Relaxed structures from a DFT study of Si on Mo's site in free-standing monolayer MoSi2N4

They can include metastable forms and reference structures, such as a clean host or a free molecule. Learned potentials proposed many of the starting structures, and made any amorphous part.

A slab (Mo35N144Si73, net moment 2 μB), relaxed in HSE06:
252
Lattice="17.2989 0 0 -8.6494 14.9813 0 0 0 23" pbc="T T F"
N 4.328 0.834 8.034
N 7.21 0.832 8.036
N 10.092 0.832 8.037
N 12.975 0.832 8.042
N 2.886 3.331 8.034
N 5.768 3.33 8.038
N 8.651 3.329 8.038
N 11.533 3.329 8.038
N 14.416 3.326 8.043
N -1.44 5.821 8.038
N 1.44 5.821 8.037
N 4.325 5.828 8.036
N 7.208 5.827 8.038
N 10.092 5.826 8.038
N 12.975 5.825 8.038
N -2.884 8.322 8.037
N -0.001 8.321 8.038
N 2.882 8.323 8.036
N 5.766 8.324 8.037
N 8.649 8.323 8.037
N 11.532 8.324 8.037
N -4.329 10.823 8.038
N -1.444 10.82 8.038
N 1.441 10.819 8.037
N 4.325 10.821 8.037
N 7.208 10.82 8.042
N 10.089 10.822 8.043
N -2.888 13.318 8.037
N -0.001 13.316 8.036
N 2.885 13.316 8.037
N 1.44 0.832 8.066
N 15.859 0.827 8.06
N 0.001 3.308 8.077
N -5.784 13.328 8.076
N 5.778 13.323 8.07
N 8.646 13.32 8.059
Si 2.885 1.666 8.531
Si 5.768 1.665 8.535
Si 8.65 1.664 8.534
Si 11.532 1.665 8.535
Si 14.42 1.661 8.536
Si -1.44 4.156 8.538
Si 1.444 4.156 8.542
Si 4.326 4.162 8.535
Si 7.209 4.162 8.535
Si 10.091 4.162 8.535
Si 12.974 4.161 8.535
Si -2.882 6.657 8.534
Si 0.001 6.655 8.535
Si 2.882 6.656 8.533
Si 5.766 6.659 8.534
Si 8.65 6.658 8.535
Si 11.533 6.659 8.534
Si -4.325 9.157 8.534
Si -1.442 9.155 8.534
Si 1.44 9.154 8.534
Si 4.324 9.155 8.533
Si 7.208 9.155 8.534
Si 10.09 9.156 8.534
Si -5.77 11.656 8.537
Si -2.885 11.654 8.535
Si -0.002 11.652 8.534
Si 2.882 11.651 8.534
Si 5.767 11.653 8.535
Si 8.648 11.658 8.536
Si -1.444 14.149 8.533
Si 1.441 14.148 8.533
Si 4.325 14.149 8.535
Si -4.328 14.154 8.541
Si -0.001 1.646 8.597
Si -7.224 14.158 8.596
Si 7.217 14.154 8.596
N -0.013 1.564 10.334
N 2.906 1.678 10.263
N 5.775 1.665 10.268
N 8.651 1.665 10.269
N 11.53 1.665 10.269
N 14.415 1.661 10.277
N -1.44 4.165 10.272
N 1.449 4.159 10.272
N 4.329 4.169 10.269
N 7.211 4.163 10.269
N 10.092 4.162 10.27
N 12.973 4.163 10.269
N -2.882 6.659 10.269
N 0.001 6.658 10.27
N 2.883 6.66 10.268
N 5.767 6.66 10.269
N 8.65 6.659 10.269
N 11.534 6.659 10.269
N -4.323 9.155 10.268
N -1.442 9.155 10.269
N 1.44 9.154 10.269
N 4.321 9.154 10.268
N 7.207 9.153 10.269
N 10.091 9.154 10.269
N 2.879 11.65 10.269
N 5.759 11.646 10.27
N -5.762 11.652 10.271
N -2.883 11.653 10.269
N -0.001 11.651 10.269
N 8.645 11.654 10.276
N -1.44 14.148 10.267
N 1.439 14.147 10.268
N 4.315 14.146 10.27
N -7.301 14.188 10.333
N -4.323 14.157 10.271
N 7.272 14.186 10.336
Si 0.055 0.032 11.5
Mo 2.893 0.035 11.5
Mo 5.771 0 11.5
Mo 8.649 -0.001 11.5
Mo 11.525 0 11.5
Mo -1.443 2.519 11.5
Mo 1.476 2.488 11.501
Mo 4.338 2.505 11.5
Mo 7.212 2.498 11.5
Mo 10.09 2.497 11.5
Mo 12.971 2.498 11.5
Mo -2.885 4.996 11.5
Mo 0.005 4.992 11.5
Mo 2.885 4.998 11.5
Mo 5.77 4.997 11.5
Mo 8.651 4.995 11.5
Mo 11.533 4.995 11.5
Mo -4.324 7.491 11.5
Mo -1.441 7.491 11.5
Mo 1.442 7.49 11.5
Mo 4.323 7.49 11.5
Mo 7.208 7.49 11.5
Mo 10.093 7.49 11.5
Mo -5.765 9.985 11.5
Mo -2.882 9.988 11.5
Mo -0.001 9.987 11.5
Mo 2.88 9.986 11.5
Mo 5.762 9.981 11.5
Mo 8.649 9.984 11.5
Mo -7.189 12.473 11.5
Mo -4.324 12.49 11.5
Mo -1.442 12.485 11.5
Mo 1.438 12.483 11.5
Mo 4.318 12.481 11.5
Mo 7.185 12.466 11.5
Mo 5.738 14.971 11.5
N -0.014 1.564 12.667
N 2.906 1.678 12.737
N 5.775 1.664 12.732
N 8.651 1.665 12.732
N 11.53 1.665 12.732
N 14.415 1.661 12.724
N -1.44 4.165 12.729
N 1.449 4.159 12.729
N 4.329 4.169 12.732
N 7.211 4.163 12.731
N 10.092 4.162 12.731
N 12.973 4.163 12.732
N -2.882 6.659 12.732
N 0.001 6.658 12.731
N 2.883 6.66 12.733
N 5.767 6.66 12.731
N 8.65 6.659 12.731
N 11.534 6.659 12.731
N -4.323 9.156 12.731
N -1.442 9.155 12.731
N 1.44 9.155 12.732
N 4.321 9.154 12.732
N 7.207 9.153 12.731
N 10.091 9.154 12.731
N 2.879 11.65 12.731
N 5.759 11.646 12.73
N -5.762 11.652 12.728
N -2.883 11.653 12.73
N -0.001 11.652 12.731
N 8.646 11.654 12.723
N -1.44 14.148 12.733
N 1.439 14.147 12.732
N 4.315 14.146 12.731
N -7.302 14.189 12.666
N -4.323 14.157 12.729
N 7.27 14.186 12.666
Si -0.001 1.646 14.404
Si -7.224 14.158 14.403
Si 7.217 14.155 14.405
Si 2.886 1.666 14.469
Si 5.768 1.665 14.466
Si 8.65 1.664 14.466
Si 11.532 1.665 14.466
Si 14.42 1.661 14.465
Si -1.44 4.156 14.463
Si 1.444 4.156 14.459
Si 4.326 4.162 14.466
Si 7.209 4.162 14.465
Si 10.091 4.162 14.466
Si 12.974 4.161 14.466
Si -2.882 6.657 14.466
Si 0.001 6.655 14.465
Si 2.882 6.656 14.468
Si 5.766 6.659 14.466
Si 8.65 6.658 14.465
Si 11.533 6.659 14.466
Si -4.325 9.157 14.466
Si -1.442 9.155 14.466
Si 1.44 9.154 14.466
Si 4.324 9.155 14.467
Si 7.208 9.155 14.465
Si 10.09 9.156 14.465
Si -5.77 11.657 14.462
Si -2.885 11.655 14.465
Si -0.002 11.652 14.466
Si 2.882 11.652 14.466
Si 5.767 11.653 14.466
Si 8.648 11.658 14.464
Si -1.444 14.149 14.467
Si 1.441 14.148 14.467
Si 4.325 14.149 14.466
Si -4.328 14.154 14.458
N 1.44 0.832 14.934
N 15.858 0.828 14.941
N 0.001 3.308 14.924
N -5.784 13.328 14.923
N 5.777 13.324 14.931
N 8.646 13.321 14.94
N 4.327 0.834 14.966
N 7.209 0.832 14.964
N 10.092 0.832 14.963
N 12.975 0.832 14.959
N 2.886 3.331 14.966
N 5.768 3.33 14.963
N 8.651 3.329 14.963
N 11.533 3.329 14.963
N 14.416 3.326 14.958
N -1.441 5.821 14.962
N 1.44 5.821 14.963
N 4.325 5.828 14.965
N 7.208 5.827 14.962
N 10.092 5.826 14.962
N 12.975 5.825 14.963
N -2.884 8.323 14.963
N -0.001 8.321 14.962
N 2.882 8.323 14.964
N 5.766 8.324 14.963
N 8.649 8.323 14.962
N 11.532 8.324 14.962
N -4.329 10.823 14.962
N -1.444 10.82 14.962
N 1.44 10.819 14.963
N 4.325 10.822 14.963
N 7.208 10.821 14.958
N 10.089 10.822 14.957
N -2.888 13.318 14.963
N -0.001 13.316 14.964
N 2.885 13.316 14.964

A slab (Mo35N144Si73), relaxed in HSE06:
252
Lattice="17.2989 0 0 -8.6494 14.9813 0 0 0 23" pbc="T T F"
N 4.324 0.833 8.04
N 7.208 0.832 8.037
N 10.091 0.832 8.037
N 12.974 0.833 8.039
N 2.883 3.329 8.04
N 5.766 3.329 8.037
N 8.649 3.329 8.038
N 11.532 3.329 8.037
N 14.415 3.329 8.039
N -1.441 5.822 8.039
N 1.44 5.822 8.04
N 4.324 5.826 8.037
N 7.208 5.826 8.038
N 10.091 5.826 8.038
N 12.974 5.826 8.037
N -2.883 8.323 8.037
N 0 8.322 8.038
N 2.883 8.323 8.037
N 5.766 8.323 8.037
N 8.649 8.322 8.037
N 11.533 8.323 8.037
N -4.328 10.823 8.039
N -1.442 10.82 8.038
N 1.442 10.82 8.038
N 4.328 10.823 8.04
N 7.208 10.82 8.039
N 10.09 10.82 8.039
N -2.887 13.318 8.039
N 0 13.317 8.037
N 2.887 13.318 8.039
N 1.438 0.83 8.062
N 15.86 0.83 8.062
N 0 3.313 8.075
N -5.78 13.325 8.075
N 5.781 13.325 8.075
N 8.649 13.321 8.061
Si 2.88 1.663 8.535
Si 5.766 1.665 8.534
Si 8.649 1.664 8.534
Si 11.533 1.665 8.534
Si 14.418 1.663 8.535
Si -1.443 4.157 8.541
Si 1.442 4.157 8.541
Si 4.325 4.161 8.534
Si 7.208 4.161 8.535
Si 10.091 4.161 8.535
Si 12.974 4.161 8.534
Si -2.883 6.657 8.534
Si 0 6.656 8.535
Si 2.882 6.657 8.534
Si 5.766 6.658 8.534
Si 8.649 6.658 8.535
Si 11.533 6.658 8.534
Si -4.325 9.156 8.534
Si -1.442 9.155 8.534
Si 1.442 9.155 8.534
Si 4.325 9.156 8.534
Si 7.208 9.155 8.534
Si 10.091 9.155 8.534
Si -5.771 11.653 8.541
Si -2.885 11.653 8.535
Si 0 11.652 8.534
Si 2.885 11.653 8.535
Si 5.771 11.654 8.541
Si 8.649 11.655 8.535
Si -1.443 14.149 8.534
Si 1.443 14.149 8.534
Si -4.328 14.152 8.541
Si 4.328 14.152 8.541
Si 0 1.65 8.595
Si -7.22 14.156 8.594
Si 7.22 14.156 8.594
N 0 1.583 10.334
N 2.886 1.666 10.27
N 5.769 1.665 10.268
N 8.649 1.664 10.269
N 11.529 1.665 10.268
N 14.411 1.667 10.269
N -1.444 4.161 10.275
N 1.443 4.161 10.275
N 4.326 4.163 10.268
N 7.208 4.162 10.269
N 10.09 4.162 10.269
N 12.972 4.164 10.268
N -2.883 6.659 10.269
N 0 6.66 10.269
N 2.883 6.659 10.269
N 5.766 6.658 10.269
N 8.649 6.658 10.269
N 11.533 6.658 10.269
N -4.324 9.155 10.269
N -1.442 9.155 10.269
N 1.442 9.155 10.269
N 4.324 9.155 10.269
N 7.207 9.152 10.268
N 10.092 9.152 10.268
N 8.649 11.648 10.269
N -5.767 11.65 10.275
N -2.881 11.651 10.269
N 0 11.652 10.269
N 2.881 11.651 10.269
N 5.767 11.651 10.275
N -4.324 14.15 10.275
N -1.441 14.148 10.269
N 1.441 14.148 10.269
N -7.277 14.188 10.334
N 4.324 14.151 10.275
N 7.279 14.19 10.334
Mo 2.891 0.004 11.5
Mo 5.769 0.002 11.5
Mo 8.649 -0.001 11.5
Mo 11.53 0.002 11.5
Mo 14.408 0.006 11.5
Si 17.296 0 11.5
Mo 1.449 2.502 11.5
Mo 4.327 2.498 11.5
Mo 7.209 2.497 11.5
Mo 10.089 2.497 11.5
Mo 12.971 2.499 11.5
Mo 15.848 2.501 11.5
Mo 0 4.995 11.5
Mo 2.886 4.995 11.5
Mo 5.767 4.995 11.5
Mo 8.649 4.994 11.5
Mo 11.532 4.995 11.5
Mo 14.412 4.995 11.5
Mo -4.324 7.491 11.5
Mo -1.441 7.491 11.5
Mo 1.441 7.491 11.5
Mo 4.324 7.491 11.5
Mo 7.207 7.489 11.5
Mo 10.092 7.489 11.5
Mo -2.882 9.987 11.5
Mo 0 9.987 11.5
Mo 2.882 9.988 11.5
Mo 5.767 9.984 11.5
Mo 8.649 9.984 11.5
Mo 11.532 9.984 11.5
Mo -4.323 12.483 11.5
Mo -1.441 12.483 11.5
Mo 1.441 12.483 11.5
Mo 4.323 12.484 11.5
Mo 7.208 12.475 11.5
Mo 10.091 12.475 11.5
N 0 1.583 12.666
N 2.886 1.666 12.731
N 5.769 1.665 12.732
N 8.649 1.664 12.731
N 11.529 1.665 12.732
N 14.411 1.667 12.731
N -1.443 4.161 12.725
N 1.443 4.161 12.725
N 4.326 4.163 12.732
N 7.208 4.162 12.731
N 10.09 4.162 12.731
N 12.972 4.164 12.732
N -2.883 6.659 12.731
N 0 6.66 12.731
N 2.883 6.659 12.731
N 5.766 6.658 12.731
N 8.649 6.658 12.731
N 11.533 6.658 12.731
N -4.324 9.155 12.731
N -1.442 9.155 12.731
N 1.442 9.155 12.731
N 4.324 9.155 12.731
N 7.207 9.152 12.732
N 10.092 9.152 12.732
N 8.649 11.648 12.731
N -5.767 11.65 12.725
N -2.881 11.651 12.731
N 0 11.652 12.731
N 2.881 11.651 12.731
N 5.767 11.651 12.725
N -4.324 14.15 12.725
N -1.441 14.148 12.731
N 1.441 14.148 12.731
N -7.276 14.188 12.666
N 4.324 14.151 12.725
N 7.279 14.19 12.666
Si 0 1.65 14.406
Si -7.22 14.156 14.406
Si 7.22 14.156 14.406
Si 2.88 1.663 14.465
Si 5.766 1.665 14.466
Si 8.649 1.664 14.466
Si 11.533 1.665 14.466
Si 14.418 1.663 14.466
Si -1.443 4.157 14.459
Si 1.442 4.157 14.459
Si 4.325 4.161 14.466
Si 7.208 4.161 14.465
Si 10.091 4.161 14.465
Si 12.974 4.161 14.466
Si -2.883 6.657 14.466
Si 0 6.656 14.465
Si 2.882 6.657 14.466
Si 5.766 6.658 14.466
Si 8.649 6.658 14.465
Si 11.533 6.658 14.466
Si -4.325 9.156 14.466
Si -1.442 9.155 14.465
Si 1.442 9.155 14.465
Si 4.325 9.156 14.466
Si 7.208 9.155 14.466
Si 10.091 9.155 14.466
Si -5.77 11.653 14.459
Si -2.885 11.653 14.465
Si 0 11.652 14.465
Si 2.885 11.653 14.465
Si 5.771 11.654 14.459
Si 8.649 11.655 14.465
Si -1.443 14.149 14.466
Si 1.443 14.149 14.466
Si -4.328 14.152 14.459
Si 4.328 14.152 14.459
N 1.438 0.83 14.939
N 15.86 0.83 14.939
N 0 3.313 14.925
N -5.78 13.325 14.926
N 5.78 13.325 14.925
N 8.649 13.321 14.938
N 4.324 0.832 14.96
N 7.208 0.832 14.963
N 10.091 0.832 14.963
N 12.974 0.833 14.961
N 2.883 3.328 14.961
N 5.766 3.329 14.963
N 8.649 3.329 14.962
N 11.532 3.329 14.963
N 14.415 3.329 14.961
N -1.441 5.822 14.961
N 1.44 5.821 14.96
N 4.324 5.826 14.963
N 7.208 5.826 14.962
N 10.091 5.826 14.962
N 12.974 5.826 14.963
N -2.883 8.323 14.963
N 0 8.322 14.962
N 2.883 8.323 14.963
N 5.766 8.323 14.963
N 8.649 8.322 14.963
N 11.533 8.323 14.963
N -4.328 10.823 14.961
N -1.442 10.82 14.962
N 1.442 10.82 14.962
N 4.328 10.823 14.96
N 7.208 10.82 14.96
N 10.09 10.82 14.96
N -2.887 13.318 14.961
N 0 13.317 14.963
N 2.887 13.318 14.961

A slab (Mo35N144Si73), relaxed in HSE06:
252
Lattice="17.2989 0 0 -8.6494 14.9813 0 0 0 23" pbc="T T F"
N 4.327 0.833 8.034
N 7.209 0.832 8.036
N 10.092 0.832 8.037
N 12.975 0.832 8.042
N 2.885 3.331 8.034
N 5.768 3.33 8.038
N 8.65 3.329 8.038
N 11.533 3.329 8.037
N 14.416 3.327 8.042
N -1.441 5.821 8.039
N 1.44 5.821 8.037
N 4.325 5.827 8.036
N 7.208 5.827 8.038
N 10.091 5.826 8.038
N 12.974 5.825 8.038
N -2.884 8.322 8.038
N -0.001 8.321 8.038
N 2.882 8.323 8.036
N 5.766 8.324 8.037
N 8.649 8.323 8.037
N 11.532 8.324 8.037
N -4.329 10.823 8.039
N -1.444 10.82 8.038
N 1.44 10.819 8.037
N 4.325 10.821 8.038
N 7.208 10.821 8.042
N 10.089 10.821 8.042
N -2.888 13.318 8.037
N -0.001 13.316 8.036
N 2.885 13.317 8.037
N 1.44 0.832 8.065
N 15.859 0.828 8.061
N 0.001 3.309 8.077
N -5.784 13.327 8.077
N 5.777 13.323 8.069
N 8.647 13.321 8.061
Si 2.885 1.666 8.532
Si 5.767 1.665 8.534
Si 8.649 1.664 8.534
Si 11.532 1.665 8.534
Si 14.42 1.661 8.536
Si -1.44 4.156 8.538
Si 1.444 4.156 8.542
Si 4.326 4.162 8.535
Si 7.208 4.162 8.535
Si 10.091 4.162 8.535
Si 12.974 4.16 8.534
Si -2.882 6.657 8.534
Si 0.001 6.655 8.535
Si 2.882 6.656 8.533
Si 5.766 6.659 8.534
Si 8.649 6.659 8.535
Si 11.533 6.659 8.534
Si -4.326 9.157 8.534
Si -1.442 9.155 8.534
Si 1.44 9.154 8.534
Si 4.324 9.155 8.533
Si 7.208 9.155 8.534
Si 10.09 9.156 8.534
Si -5.77 11.657 8.538
Si -2.886 11.655 8.535
Si -0.002 11.652 8.534
Si 2.882 11.652 8.534
Si 5.767 11.653 8.536
Si 8.649 11.658 8.535
Si -1.444 14.149 8.533
Si 1.441 14.148 8.533
Si 4.326 14.149 8.536
Si -4.328 14.154 8.542
Si 0 1.647 8.597
Si -7.223 14.158 8.596
Si 7.217 14.154 8.595
N -0.009 1.566 10.334
N 2.905 1.677 10.264
N 5.775 1.665 10.268
N 8.651 1.665 10.269
N 11.53 1.665 10.269
N 14.417 1.664 10.276
N -1.44 4.164 10.273
N 1.448 4.16 10.272
N 4.329 4.169 10.268
N 7.211 4.163 10.269
N 10.092 4.162 10.269
N 12.973 4.162 10.269
N -2.882 6.659 10.269
N 0.001 6.658 10.27
N 2.883 6.66 10.267
N 5.767 6.66 10.269
N 8.65 6.659 10.269
N 11.533 6.659 10.269
N -4.324 9.155 10.269
N -1.442 9.155 10.269
N 1.44 9.154 10.269
N 4.322 9.154 10.268
N 7.206 9.153 10.269
N 10.091 9.154 10.269
N 2.878 11.65 10.269
N 5.76 11.646 10.271
N -5.764 11.652 10.273
N -2.883 11.653 10.27
N -0.002 11.651 10.269
N 8.649 11.654 10.275
N -1.441 14.148 10.267
N 1.439 14.148 10.268
N 4.316 14.146 10.271
N -7.298 14.19 10.334
N -4.323 14.156 10.272
N 7.266 14.183 10.335
Si 0.058 0.034 11.5
Mo 2.893 0.031 11.5
Mo 5.77 0 11.5
Mo 8.648 -0.001 11.5
Mo 11.525 0.001 11.5
Mo -1.444 2.516 11.5
Mo 1.474 2.49 11.5
Mo 4.337 2.504 11.5
Mo 7.212 2.498 11.5
Mo 10.09 2.497 11.5
Mo 12.971 2.497 11.5
Mo -2.885 4.996 11.5
Mo 0.005 4.992 11.5
Mo 2.885 4.998 11.5
Mo 5.77 4.997 11.5
Mo 8.651 4.995 11.5
Mo 11.533 4.995 11.5
Mo -4.324 7.491 11.5
Mo -1.441 7.491 11.5
Mo 1.442 7.49 11.5
Mo 4.323 7.49 11.5
Mo 7.208 7.49 11.5
Mo 10.092 7.49 11.5
Mo -5.766 9.985 11.5
Mo -2.883 9.988 11.5
Mo -0.001 9.987 11.5
Mo 2.88 9.986 11.5
Mo 5.763 9.981 11.5
Mo 8.648 9.985 11.5
Mo -7.193 12.473 11.5
Mo -4.324 12.489 11.5
Mo -1.442 12.485 11.5
Mo 1.438 12.483 11.5
Mo 4.317 12.48 11.5
Mo 7.188 12.47 11.5
Mo 5.744 14.971 11.5
N -0.01 1.565 12.665
N 2.905 1.678 12.736
N 5.775 1.665 12.732
N 8.651 1.665 12.731
N 11.53 1.665 12.731
N 14.417 1.664 12.724
N -1.44 4.164 12.727
N 1.448 4.16 12.729
N 4.329 4.169 12.732
N 7.211 4.163 12.731
N 10.092 4.162 12.731
N 12.973 4.162 12.731
N -2.883 6.659 12.731
N 0.001 6.658 12.731
N 2.883 6.66 12.733
N 5.767 6.66 12.731
N 8.65 6.659 12.731
N 11.533 6.659 12.731
N -4.324 9.155 12.731
N -1.442 9.155 12.731
N 1.44 9.154 12.731
N 4.322 9.154 12.732
N 7.206 9.153 12.731
N 10.091 9.154 12.731
N 2.878 11.65 12.731
N 5.76 11.646 12.729
N -5.764 11.652 12.727
N -2.883 11.653 12.73
N -0.002 11.651 12.731
N 8.649 11.653 12.725
N -1.441 14.148 12.733
N 1.439 14.148 12.732
N 4.316 14.146 12.729
N -7.298 14.191 12.666
N -4.323 14.156 12.729
N 7.266 14.183 12.665
Si 0 1.647 14.403
Si -7.223 14.158 14.403
Si 7.217 14.155 14.405
Si 2.885 1.666 14.468
Si 5.768 1.665 14.466
Si 8.649 1.664 14.466
Si 11.532 1.665 14.466
Si 14.42 1.661 14.464
Si -1.44 4.156 14.462
Si 1.444 4.156 14.458
Si 4.326 4.162 14.466
Si 7.208 4.162 14.465
Si 10.091 4.162 14.465
Si 12.974 4.161 14.466
Si -2.882 6.657 14.466
Si 0.001 6.655 14.465
Si 2.882 6.657 14.467
Si 5.766 6.659 14.466
Si 8.649 6.659 14.465
Si 11.533 6.659 14.466
Si -4.326 9.157 14.466
Si -1.442 9.155 14.466
Si 1.44 9.154 14.466
Si 4.324 9.155 14.467
Si 7.208 9.155 14.466
Si 10.09 9.156 14.466
Si -5.77 11.656 14.462
Si -2.885 11.654 14.465
Si -0.002 11.652 14.466
Si 2.882 11.652 14.466
Si 5.767 11.653 14.464
Si 8.649 11.658 14.465
Si -1.444 14.149 14.467
Si 1.441 14.149 14.467
Si 4.326 14.149 14.464
Si -4.328 14.154 14.459
N 1.44 0.832 14.935
N 15.859 0.828 14.939
N 0.001 3.309 14.923
N -5.783 13.327 14.924
N 5.777 13.323 14.93
N 8.647 13.321 14.939
N 4.327 0.833 14.966
N 7.209 0.832 14.964
N 10.092 0.832 14.963
N 12.975 0.832 14.958
N 2.885 3.331 14.966
N 5.768 3.33 14.963
N 8.65 3.329 14.962
N 11.533 3.329 14.963
N 14.416 3.326 14.958
N -1.441 5.82 14.961
N 1.44 5.821 14.963
N 4.325 5.828 14.964
N 7.208 5.827 14.962
N 10.091 5.826 14.962
N 12.974 5.825 14.963
N -2.884 8.322 14.962
N -0.001 8.321 14.962
N 2.882 8.323 14.964
N 5.766 8.324 14.963
N 8.649 8.323 14.963
N 11.532 8.324 14.963
N -4.329 10.823 14.961
N -1.444 10.82 14.962
N 1.44 10.819 14.963
N 4.326 10.822 14.963
N 7.208 10.821 14.958
N 10.089 10.822 14.958
N -2.888 13.318 14.963
N -0.001 13.316 14.964
N 2.885 13.317 14.963
